Relaxed structures: Al0.75Ga0.25As/GaAs0.875Sb0.125 on GaAs(001)

Each layer is strained to the substrate's lattice, and an alloy is one quasirandom cell.

A superlattice of the two layers (Al19As45Ga29Sb3), relaxed in r2SCAN:
96
Lattice="7.9917 0 0 0 7.9917 0 0 0 34.3021" pbc="T T T"
Al 3.969 0 0.725
Al 0.002 4.008 0.701
Ga 3.995 3.997 0.682
Al 0.025 7.978 0.741
As 2.001 4.001 2.122
As 5.991 4 2.115
As 5.988 7.987 2.119
As 2.003 7.987 2.169
Al 5.991 1.998 3.535
Al 5.988 5.993 3.543
Al 1.999 2.009 3.552
Al 2.002 5.983 3.563
As 4 2.001 4.961
As 7.987 2.002 4.958
As 4 5.99 4.971
As 7.985 5.99 4.963
Al 0 0.003 6.375
Ga 3.997 0.003 6.386
Ga 3.999 3.993 6.39
Al 7.99 3.993 6.378
As 1.994 0.001 7.802
As 1.993 3.996 7.8
As 5.999 3.999 7.799
As 5.998 7.989 7.801
Al 1.999 2.001 9.215
Ga 5.991 2.002 9.213
Al 2 5.992 9.217
Al 5.99 5.99 9.218
As -0.001 2.002 10.634
As 3.997 1.999 10.634
As 3.997 5.993 10.634
As 7.988 5.989 10.631
Al 4.009 0 12.047
Al 7.979 7.991 12.04
Ga 3.997 3.995 12.061
Al 7.988 3.996 12.056
As 1.996 0.003 13.429
As 5.995 0.001 13.48
As 1.993 3.995 13.482
As 5.997 3.996 13.489
Al 1.997 1.972 14.87
Al 5.993 1.996 14.907
Al 1.999 6.022 14.865
Al 5.992 5.997 14.905
As 0.018 1.976 16.303
As 3.976 1.974 16.301
As 0.019 6.018 16.298
As 3.976 6.019 16.295
Ga 0.086 3.999 17.678
Ga 3.902 4.001 17.67
Ga 0.004 7.991 17.77
Ga 3.991 7.988 17.764
As 1.999 4.001 19.181
Sb 5.986 4.005 19.179
As 2.002 7.987 19.192
As 5.99 7.991 19.194
Ga 2.008 1.997 20.603
Ga 2 5.996 20.623
Ga 5.983 1.92 20.682
Ga 5.993 6.081 20.701
As 0.016 1.983 22.032
As 3.979 1.985 22.077
As 0.017 6.009 22.078
As 3.98 6.009 22.084
Ga 0.016 0.025 23.476
Ga 3.984 0.002 23.51
Ga 0.001 3.971 23.454
Ga 3.997 3.995 23.493
As 1.982 0.022 24.898
As 6.014 0.018 24.9
As 1.98 3.975 24.899
As 6.015 3.976 24.899
Ga 1.994 1.983 26.348
Ga 1.921 6.008 26.26
Ga 6.086 5.992 26.285
Ga 5.998 1.997 26.364
As 0.014 1.981 27.781
As 3.981 1.971 27.785
As 0.022 6.013 27.773
Sb 3.988 6.001 27.789
Ga 0.004 0.004 29.246
Ga 0.076 3.996 29.16
Ga 3.998 0.082 29.333
Ga 3.897 3.891 29.255
As 1.979 0.018 30.711
As 6.016 0.025 30.722
As 1.964 3.975 30.709
Sb 6.009 3.98 30.714
Ga 1.996 5.996 32.119
Ga 6.023 1.917 32.246
Ga 1.968 1.995 32.156
Ga 5.992 6.084 32.203
As 0.024 1.978 33.643
As 3.973 1.977 33.587
As 0.02 6.012 33.589
As 3.973 6.016 33.583
